Relaxed crystal structures

Na2Ga2O3 (C2/m), relaxed in r2SCAN:
{"group": "C2/m", "cell": {"a": 5.455, "b": 9.408, "c": 7.385, "beta": 103.99}, "sites": [["Na", "2a", 0, 0, 0], ["Na", "2d", 0, 0.5, 0.5], ["Na", "4g", 0, 0.3501, 0], ["Ga", "8j", 0.0566, 0.1683, 0.6698], ["O", "4i", 0.2244, 0, 0.7783], ["O", "8j", 0.2187, 0.1856, 0.2165]]}

Na2O (Pnma), relaxed in r2SCAN:
{"group": "Pnma", "cell": {"a": 6.017, "b": 3.674, "c": 7}, "sites": [["Na", "4c", 0.8561, 0.25, 0.0797], ["Na", "4c", 0.4872, 0.25, 0.8369], ["O", "4c", 0.2465, 0.25, 0.1036]]}

Na2O (P-62m), relaxed in r2SCAN:
{"group": "P-62m", "cell": {"a": 6.077, "c": 3.576}, "sites": [["Na", "3f", 0.26, 0, 0], ["Na", "3g", 0.5852, 0, 0.5], ["O", "2c", "1/3", "2/3", 0], ["O", "1b", 0, 0, 0.5]]}

NaLiO (Pnma), relaxed in r2SCAN:
{"group": "Pnma", "cell": {"a": 5.701, "b": 3.341, "c": 6.14}, "sites": [["Li", "4c", 0.8608, 0.25, 0.068], ["Na", "4c", 0.4874, 0.25, 0.8199], ["O", "4c", 0.21, 0.25, 0.1003]]}

Na2O (P4/nmm), no spin, relaxed in r2SCAN:
{"group": "P4/nmm", "origin": 2, "cell": {"a": 3.74, "c": 5.831}, "sites": [["Na", "2a", 0.75, 0.25, 0], ["Na", "2c", 0.25, 0.25, 0.6145], ["O", "2c", 0.25, 0.25, 0.2306]]}

Na2O (I4/mmm), relaxed in r2SCAN:
{"group": "I4/mmm", "cell": {"a": 3.848, "c": 28.057}, "sites": [["Na", "8g", 0, 0.5, 0.0492], ["Na", "8g", 0, 0.5, 0.147], ["Na", "4e", 0, 0, 0.273], ["O", "2a", 0, 0, 0], ["O", "4e", 0, 0, 0.4015], ["O", "4e", 0, 0, 0.1939]]}
